Relaxed structures from a DFT study of a (100) superlattice of rutile TiO2 and SiO2; 2 and 2 cation planes in turn, stress-free

They can include metastable forms, forms that only their symmetry keeps from distorting, and reference structures, such as a clean host or a free molecule. Many lattices were held, and may come from another functional. Learned potentials proposed many of the starting structures, and made any amorphous part.

A crystal, started in the rutile structure (TiSiO4), relaxed in PBEsol with the lattice free:
{"group": "Pmn2_1", "cell": {"a": 2.805, "b": 8.89, "c": 4.375}, "sites": [["O", "2a", 0, 0.296, 0.8131], ["O", "2a", 0, 0.4781, 0.1901], ["O", "2a", 0, 0.7601, 0.7771], ["O", "2a", 0, 0.9644, 0.1963], ["Si", "2a", 0, 0.6137, 0.4979], ["Ti", "2a", 0, 0.1386, 0.5031]]}

A crystal, started in the rutile structure (TiSiO4), relaxed in r2SCAN+rVV10 with the lattice free:
{"group": "Pmn2_1", "cell": {"a": 2.806, "b": 8.864, "c": 4.357}, "sites": [["O", "2a", 0, 0.2965, 0.8132], ["O", "2a", 0, 0.478, 0.1912], ["O", "2a", 0, 0.7595, 0.7761], ["O", "2a", 0, 0.9642, 0.1973], ["Si", "2a", 0, 0.6134, 0.4976], ["Ti", "2a", 0, 0.1388, 0.5023]]}

A crystal, started in the rutile structure (TiSiO4), relaxed in LDA with the lattice free:
{"group": "Pmn2_1", "cell": {"a": 2.789, "b": 8.82, "c": 4.338}, "sites": [["O", "2a", 0, 0.2957, 0.8121], ["O", "2a", 0, 0.4781, 0.1899], ["O", "2a", 0, 0.7604, 0.777], ["O", "2a", 0, 0.9645, 0.199], ["Si", "2a", 0, 0.6138, 0.4971], ["Ti", "2a", 0, 0.138, 0.5024]]}
